Relaxed crystal structures

Cu3VTe2S2 (Cmm2), relaxed in r2SCAN:
{"group": "Cmm2", "cell": {"a": 7.797, "b": 8.202, "c": 5.62}, "sites": [["Cu", "2a", 0, 0, 0], ["Cu", "4c", 0.25, 0.25, 0.4626], ["V", "2a", 0, 0, 0.4808], ["Te", "4d", 0.268, 0, 0.7402], ["S", "4e", 0, 0.2194, 0.254]]}

LiTlSnTe2 (P4/nmm), relaxed in PBE:
{"group": "P4/nmm", "origin": 2, "cell": {"a": 4.591, "c": 15.655}, "sites": [["Li", "2a", 0.75, 0.25, 0], ["Te", "2c", 0.25, 0.25, 0.106], ["Sn", "2c", 0.25, 0.25, 0.4064], ["Te", "2c", 0.25, 0.25, 0.5949], ["Tl", "2c", 0.25, 0.25, 0.8219]]}

Li2TiTe3 (C2/m), relaxed in r2SCAN:
{"group": "C2/m", "cell": {"a": 7.063, "b": 12.26, "c": 7.24, "beta": 109.13}, "sites": [["Ti", "4g", 0, 0.1699, 0], ["Li", "2b", 0, 0.5, 0], ["Li", "2c", 0, 0, 0.5], ["Li", "4h", 0, 0.6594, 0.5], ["Te", "4i", 0.2249, 0, 0.2327], ["Te", "8j", 0.2559, 0.3234, 0.2357]]}

LiAgSn2Te3 (R3m), relaxed in PBE:
{"group": "R3m", "cell": {"a": 4.593, "c": 33.791}, "sites": [["Te", "3a", 0, 0, 0], ["Te", "3a", 0, 0, 0.2255], ["Te", "3a", 0, 0, 0.7754], ["Sn", "3a", 0, 0, 0.3878], ["Sn", "3a", 0, 0, 0.6138], ["Li", "3a", 0, 0, 0.142], ["Ag", "3a", 0, 0, 0.8593]]}

LiAgSn2Te3 (R3m), relaxed in r2SCAN:
{"group": "R3m", "cell": {"a": 4.57, "c": 33.594}, "sites": [["Te", "3a", 0, 0, 0], ["Te", "3a", 0, 0, 0.2256], ["Te", "3a", 0, 0, 0.7755], ["Sn", "3a", 0, 0, 0.3877], ["Sn", "3a", 0, 0, 0.6138], ["Li", "3a", 0, 0, 0.1418], ["Ag", "3a", 0, 0, 0.8596]]}

LiCuGe2Te3 (R3m), relaxed in PBE:
{"group": "R3m", "cell": {"a": 4.323, "c": 31.769}, "sites": [["Te", "3a", 0, 0, 0], ["Te", "3a", 0, 0, 0.2259], ["Te", "3a", 0, 0, 0.7748], ["Ge", "3a", 0, 0, 0.3878], ["Ge", "3a", 0, 0, 0.615], ["Li", "3a", 0, 0, 0.1425], ["Cu", "3a", 0, 0, 0.859]]}

NaAgSn2Te3 (R3m), relaxed in PBE:
{"group": "R3m", "cell": {"a": 4.663, "c": 36.236}, "sites": [["Te", "3a", 0, 0, 0], ["Te", "3a", 0, 0, 0.2305], ["Te", "3a", 0, 0, 0.7672], ["Sn", "3a", 0, 0, 0.388], ["Sn", "3a", 0, 0, 0.6213], ["Na", "3a", 0, 0, 0.1455], ["Ag", "3a", 0, 0, 0.8818]]}

CaAg2Sn2Te4 (R-3m), relaxed in PBE:
{"group": "R-3m", "cell": {"a": 4.58, "c": 45.336}, "sites": [["Ca", "3a", 0, 0, 0], ["Te", "6c", 0, 0, 0.2929], ["Te", "6c", 0, 0, 0.1213], ["Sn", "6c", 0, 0, 0.4146], ["Ag", "6c", 0, 0, 0.1846]]}

SrAg2Sn2Te4 (R-3m), relaxed in r2SCAN:
{"group": "R-3m", "cell": {"a": 4.603, "c": 45.832}, "sites": [["Sr", "3a", 0, 0, 0], ["Te", "6c", 0, 0, 0.2896], ["Te", "6c", 0, 0, 0.1223], ["Sn", "6c", 0, 0, 0.4167], ["Ag", "6c", 0, 0, 0.1844]]}

Ca2Ag2Sn2Te5 (P3m1), relaxed in r2SCAN:
{"group": "P3m1", "cell": {"a": 4.542, "c": 18.698}, "sites": [["Te", "1a", 0, 0, 0], ["Sn", "1b", "1/3", "2/3", 0.0998], ["Te", "1c", "2/3", "1/3", 0.1972], ["Sn", "1a", 0, 0, 0.2937], ["Te", "1b", "1/3", "2/3", 0.3909], ["Ag", "1c", "2/3", "1/3", 0.4578], ["Ag", "1b", "1/3", "2/3", 0.5436], ["Te", "1c", "2/3", "1/3", 0.6103], ["Ca", "1a", 0, 0, 0.7052], ["Te", "1b", "1/3", "2/3", 0.8037], ["Ca", "1c", "2/3", "1/3", 0.901]]}
